Relaxed structures from a DFT study of CH3Cl adsorbed on Ni/Si-terminated NiSi(010) (axes b < a < c)

They can include metastable forms and reference structures, such as a clean host or a free molecule. Learned potentials proposed many of the starting structures, and made any amorphous part.

A slab (CClH3Ni40Si40), relaxed in rev-vdW-DF2 with the first 32 atoms held:
85
Lattice="11.2008 0 0 -5.6004 10.3126 0 0 0 25" pbc="T T F"
Ni 1.742 0.04 6
Ni 7.342 0.04 6
Si -0.473 0.931 6
Si 5.128 0.931 6
Ni 1.058 2.618 6
Ni 6.659 2.618 6
Si 3.273 3.509 6
Si 8.873 3.509 6
Ni 1.742 5.196 6
Ni 7.343 5.196 6
Si -0.473 6.087 6
Si 5.128 6.087 6
Ni 1.058 7.774 6
Ni 6.659 7.774 6
Si -2.328 8.666 6
Si 3.273 8.666 6
Si 2.328 1.647 7.682
Si 7.928 1.647 7.682
Ni -1.058 2.538 7.682
Ni 4.542 2.538 7.682
Si 0.473 4.225 7.682
Si 6.073 4.225 7.682
Ni -1.742 5.117 7.682
Ni 3.858 5.117 7.682
Si -3.273 6.803 7.682
Si 2.328 6.803 7.682
Ni -1.058 7.695 7.682
Ni 4.542 7.695 7.682
Si 0.473 9.382 7.682
Si 6.073 9.382 7.682
Ni -1.742 10.273 7.682
Ni 3.858 10.273 7.682
Si 5.14 0.935 9.345
Si -0.464 0.952 9.35
Ni 6.663 2.63 9.349
Si 3.249 3.511 9.341
Si 5.153 6.1 9.334
Si 3.261 8.673 9.343
Ni 7.343 0.05 9.355
Ni 1.743 0.06 9.37
Ni 1.053 2.633 9.351
Si 8.879 3.512 9.362
Ni 1.737 5.2 9.373
Ni 7.357 5.202 9.357
Si -0.464 6.082 9.357
Ni 1.051 7.786 9.351
Ni 6.663 7.79 9.356
Si -2.337 8.677 9.351
Si 7.915 1.64 11.047
Ni 4.524 2.545 10.988
Si 6.06 4.22 11.026
Ni -1.712 5.113 11.05
Ni 3.88 5.135 10.981
Si -3.258 6.789 11.045
Si 2.344 6.82 11.023
Ni -1.07 7.698 11.019
Ni 4.524 7.704 11.017
Si 0.456 9.382 11.038
Si 6.067 9.366 11.033
Ni -1.736 10.294 11.022
Ni 3.87 10.285 11.003
Si 2.312 1.68 11.085
Ni -1.079 2.536 11.067
Si 0.492 4.163 11.084
Ni 1.786 5.241 12.546
Ni 1.747 0.056 12.57
Ni 7.328 0.071 12.584
Si -0.374 0.887 12.63
Ni 6.622 2.654 12.585
Ni 7.313 5.228 12.58
Si -0.357 6.083 12.637
Ni 1.075 7.82 12.578
Ni 6.656 7.798 12.576
Si 5.185 0.909 12.667
Ni 1.118 2.661 12.749
Si 3.281 3.519 12.668
Si 8.745 3.488 12.665
Si 5.181 6.066 12.659
Si -2.406 8.633 12.661
Si 3.207 8.659 12.671
Cl 0.437 2.995 15.141
H 1.35 5.178 15.399
H 2.509 3.889 15.905
C 1.473 4.239 15.95
H 1.117 4.324 16.981

A slab (CClH3Ni40Si40), relaxed in rev-vdW-DF2 with the first 32 atoms held:
85
Lattice="11.2008 0 0 -5.6004 10.3126 0 0 0 25" pbc="T T F"
Ni 1.742 0.04 6
Ni 7.342 0.04 6
Si -0.473 0.931 6
Si 5.128 0.931 6
Ni 1.058 2.618 6
Ni 6.659 2.618 6
Si 3.273 3.509 6
Si 8.873 3.509 6
Ni 1.742 5.196 6
Ni 7.343 5.196 6
Si -0.473 6.087 6
Si 5.128 6.087 6
Ni 1.058 7.774 6
Ni 6.659 7.774 6
Si -2.328 8.666 6
Si 3.273 8.666 6
Si 2.328 1.647 7.682
Si 7.928 1.647 7.682
Ni -1.058 2.538 7.682
Ni 4.542 2.538 7.682
Si 0.473 4.225 7.682
Si 6.073 4.225 7.682
Ni -1.742 5.117 7.682
Ni 3.858 5.117 7.682
Si -3.273 6.803 7.682
Si 2.328 6.803 7.682
Ni -1.058 7.695 7.682
Ni 4.542 7.695 7.682
Si 0.473 9.382 7.682
Si 6.073 9.382 7.682
Ni -1.742 10.273 7.682
Ni 3.858 10.273 7.682
Si 5.138 0.948 9.343
Ni 6.66 2.634 9.348
Si 3.264 3.513 9.344
Si 8.867 3.517 9.344
Ni 1.751 5.202 9.346
Ni 7.349 5.205 9.349
Si -0.457 6.092 9.346
Si -2.345 8.673 9.345
Ni 1.736 0.05 9.362
Ni 7.353 0.048 9.374
Si -0.469 0.933 9.36
Ni 1.054 2.63 9.351
Si 5.136 6.1 9.355
Ni 1.067 7.786 9.378
Ni 6.652 7.788 9.368
Si 3.283 8.677 9.367
Si 2.328 1.664 11.04
Si 7.941 1.667 11.036
Ni -1.067 2.552 11.019
Ni 4.522 2.553 11.015
Si 0.475 4.222 11.037
Si 6.08 4.215 11.039
Ni -1.717 5.112 11.016
Ni 3.887 5.114 11.023
Si -3.253 6.784 11.034
Si 2.337 6.758 11.04
Ni -1.081 7.692 11.007
Si 0.413 9.401 11.017
Ni -1.746 10.295 11.003
Ni 4.524 7.699 11.076
Si 6.073 9.376 11.065
Ni 3.888 10.297 11.078
Ni 7.288 0.098 12.542
Ni 1.019 7.807 12.521
Ni 1.761 0.088 12.584
Ni 6.66 2.648 12.588
Ni 1.083 2.68 12.601
Ni 1.733 5.223 12.598
Ni 7.366 5.212 12.583
Ni 6.689 7.79 12.57
Si 3.105 8.675 12.582
Si 5.159 0.932 12.676
Si -0.362 0.962 12.668
Si 3.221 3.5 12.689
Si 8.809 3.471 12.691
Si 5.24 6.046 12.659
Si -0.41 6.056 12.67
Si -2.396 8.648 12.656
Cl 4.165 8.57 15.113
H 2.257 9.977 15.264
H 9.355 0.476 15.868
C 3.164 9.868 15.876
H 2.925 9.543 16.892

A slab (CClH3Ni40Si40), relaxed in rev-vdW-DF2 with the first 32 atoms held:
85
Lattice="11.2008 0 0 -5.6004 10.3126 0 0 0 25" pbc="T T F"
Ni 1.742 0.04 6
Ni 7.342 0.04 6
Si -0.473 0.931 6
Si 5.128 0.931 6
Ni 1.058 2.618 6
Ni 6.659 2.618 6
Si 3.273 3.509 6
Si 8.873 3.509 6
Ni 1.742 5.196 6
Ni 7.343 5.196 6
Si -0.473 6.087 6
Si 5.128 6.087 6
Ni 1.058 7.774 6
Ni 6.659 7.774 6
Si -2.328 8.666 6
Si 3.273 8.666 6
Si 2.328 1.647 7.682
Si 7.928 1.647 7.682
Ni -1.058 2.538 7.682
Ni 4.542 2.538 7.682
Si 0.473 4.225 7.682
Si 6.073 4.225 7.682
Ni -1.742 5.117 7.682
Ni 3.858 5.117 7.682
Si -3.273 6.803 7.682
Si 2.328 6.803 7.682
Ni -1.058 7.695 7.682
Ni 4.542 7.695 7.682
Si 0.473 9.382 7.682
Si 6.073 9.382 7.682
Ni -1.742 10.273 7.682
Ni 3.858 10.273 7.682
Si 5.141 0.935 9.343
Si -0.462 0.952 9.347
Ni 6.662 2.631 9.347
Si 3.25 3.512 9.342
Si 5.152 6.1 9.335
Si 3.26 8.67 9.343
Ni 7.343 0.049 9.355
Ni 1.743 0.06 9.37
Ni 1.054 2.634 9.35
Si 8.878 3.514 9.361
Ni 1.737 5.201 9.373
Ni 7.356 5.204 9.358
Si -0.465 6.083 9.359
Ni 1.051 7.785 9.353
Ni 6.663 7.789 9.356
Si -2.337 8.676 9.351
Si 7.915 1.642 11.044
Ni 4.526 2.544 10.988
Si 6.063 4.218 11.027
Ni 3.88 5.135 10.986
Si -3.257 6.79 11.047
Si 2.342 6.817 11.029
Ni -1.071 7.699 11.023
Ni 4.524 7.702 11.019
Si 0.456 9.382 11.038
Si 6.066 9.364 11.031
Ni -1.735 10.294 11.021
Ni 3.869 10.285 10.996
Si 2.316 1.681 11.083
Ni -1.079 2.539 11.061
Si 0.494 4.165 11.084
Ni -1.711 5.114 11.055
Ni 1.746 0.059 12.569
Ni 7.33 0.073 12.582
Si -0.374 0.892 12.617
Ni 6.624 2.652 12.587
Ni 1.785 5.236 12.557
Ni 7.316 5.226 12.58
Si -0.353 6.086 12.64
Ni 1.077 7.824 12.58
Ni 6.656 7.801 12.578
Si 5.186 0.908 12.667
Ni 1.119 2.655 12.745
Si 3.284 3.517 12.668
Si 8.748 3.484 12.667
Si 5.187 6.066 12.656
Si -2.407 8.637 12.663
Si 3.209 8.662 12.671
Cl 0.525 3.288 15.077
H 10.42 1.38 15.659
H 0.977 1.132 15.983
C 0.133 1.823 16.069
H -0.013 2.166 17.097

A slab (CClH3Ni40Si40), relaxed in rev-vdW-DF2 with the first 32 atoms held:
85
Lattice="11.2008 0 0 -5.6004 10.3126 0 0 0 25" pbc="T T F"
Ni 1.742 0.04 6
Ni 7.342 0.04 6
Si -0.473 0.931 6
Si 5.128 0.931 6
Ni 1.058 2.618 6
Ni 6.659 2.618 6
Si 3.273 3.509 6
Si 8.873 3.509 6
Ni 1.742 5.196 6
Ni 7.343 5.196 6
Si -0.473 6.087 6
Si 5.128 6.087 6
Ni 1.058 7.774 6
Ni 6.659 7.774 6
Si -2.328 8.666 6
Si 3.273 8.666 6
Si 2.328 1.647 7.682
Si 7.928 1.647 7.682
Ni -1.058 2.538 7.682
Ni 4.542 2.538 7.682
Si 0.473 4.225 7.682
Si 6.073 4.225 7.682
Ni -1.742 5.117 7.682
Ni 3.858 5.117 7.682
Si -3.273 6.803 7.682
Si 2.328 6.803 7.682
Ni -1.058 7.695 7.682
Ni 4.542 7.695 7.682
Si 0.473 9.382 7.682
Si 6.073 9.382 7.682
Ni -1.742 10.273 7.682
Ni 3.858 10.273 7.682
Ni 1.75 0.048 9.348
Ni 7.345 0.052 9.349
Si -0.461 0.936 9.344
Si 5.138 0.94 9.342
Ni 1.052 2.628 9.345
Si 3.259 3.513 9.346
Si 5.149 6.096 9.344
Si 3.267 8.681 9.345
Ni 6.657 2.631 9.352
Si 8.869 3.52 9.357
Ni 1.736 5.205 9.379
Ni 7.353 5.206 9.369
Si -0.48 6.101 9.366
Ni 1.052 7.786 9.373
Ni 6.668 7.788 9.361
Si -2.328 8.665 9.361
Si 2.326 1.644 11.037
Si 7.921 1.633 11.043
Ni -1.085 2.532 11.026
Ni 4.518 2.53 11.015
Si 0.463 4.178 11.039
Si 6.05 4.207 11.033
Ni 3.881 5.118 11.006
Si 2.386 6.824 11.02
Ni 4.548 7.716 11.002
Si 0.458 9.399 11.034
Si 6.077 9.398 11.038
Ni -1.732 10.287 11.014
Ni 3.882 10.289 11.019
Ni -1.723 5.125 11.075
Si -3.273 6.803 11.067
Ni -1.087 7.715 11.078
Ni 1.782 5.226 12.52
Ni 1.111 7.835 12.547
Ni 1.721 0.099 12.601
Ni 7.336 0.065 12.589
Ni 1.069 2.646 12.598
Ni 6.631 2.634 12.582
Ni 7.309 5.214 12.568
Si -0.303 6.097 12.576
Ni 6.64 7.827 12.587
Si -0.416 0.923 12.687
Si 5.185 0.893 12.685
Si 3.211 3.474 12.676
Si 8.753 3.47 12.652
Si 5.194 6.077 12.652
Si -2.434 8.693 12.68
Si 3.241 8.665 12.68
Cl -1.366 5.967 15.099
H 0.555 7.353 15.274
C -0.357 7.247 15.879
H -0.939 8.174 15.876
H -0.128 6.91 16.894

A slab (CClH3Ni40Si40), relaxed in rev-vdW-DF2 with the first 32 atoms held:
85
Lattice="11.2008 0 0 -5.6004 10.3126 0 0 0 25" pbc="T T F"
Ni 1.742 0.04 6
Ni 7.342 0.04 6
Si -0.473 0.931 6
Si 5.128 0.931 6
Ni 1.058 2.618 6
Ni 6.659 2.618 6
Si 3.273 3.509 6
Si 8.873 3.509 6
Ni 1.742 5.196 6
Ni 7.343 5.196 6
Si -0.473 6.087 6
Si 5.128 6.087 6
Ni 1.058 7.774 6
Ni 6.659 7.774 6
Si -2.328 8.666 6
Si 3.273 8.666 6
Si 2.328 1.647 7.682
Si 7.928 1.647 7.682
Ni -1.058 2.538 7.682
Ni 4.542 2.538 7.682
Si 0.473 4.225 7.682
Si 6.073 4.225 7.682
Ni -1.742 5.117 7.682
Ni 3.858 5.117 7.682
Si -3.273 6.803 7.682
Si 2.328 6.803 7.682
Ni -1.058 7.695 7.682
Ni 4.542 7.695 7.682
Si 0.473 9.382 7.682
Si 6.073 9.382 7.682
Ni -1.742 10.273 7.682
Ni 3.858 10.273 7.682
Si -0.46 0.935 9.345
Si 5.137 0.952 9.35
Ni 1.062 2.63 9.349
Si 8.85 3.511 9.341
Si -0.447 6.1 9.334
Si -2.339 8.673 9.343
Ni 1.743 0.05 9.355
Ni 7.343 0.06 9.37
Ni 6.654 2.633 9.351
Si 3.279 3.512 9.362
Ni 1.757 5.202 9.357
Ni 7.337 5.2 9.372
Si 5.136 6.082 9.357
Ni 1.062 7.79 9.356
Ni 6.651 7.786 9.351
Si 3.263 8.677 9.351
Si 2.314 1.64 11.047
Ni -1.076 2.545 10.988
Si 0.46 4.22 11.025
Ni -1.721 5.135 10.98
Si -3.256 6.82 11.023
Si 2.343 6.789 11.045
Ni -1.076 7.704 11.017
Ni 4.53 7.698 11.019
Si 0.467 9.366 11.033
Si 6.056 9.381 11.038
Ni -1.73 10.286 11.003
Ni 3.864 10.294 11.022
Si 7.913 1.68 11.085
Ni 4.522 2.537 11.068
Si 6.093 4.163 11.083
Ni 3.889 5.113 11.05
Ni 7.387 5.241 12.546
Ni 1.727 0.071 12.584
Ni 7.348 0.056 12.571
Si 5.226 0.888 12.631
Ni 1.021 2.654 12.585
Ni 1.713 5.228 12.58
Si 5.244 6.083 12.638
Ni 1.055 7.798 12.576
Ni 6.676 7.82 12.578
Si -0.415 0.909 12.667
Ni 6.718 2.661 12.749
Si 3.145 3.488 12.666
Si 8.883 3.519 12.667
Si -0.419 6.066 12.659
Si 3.194 8.633 12.661
Si -2.394 8.659 12.671
Cl 6.042 3.001 15.143
H 6.973 5.174 15.419
H 8.134 3.87 15.877
C 7.101 4.224 15.951
H 6.769 4.293 16.991
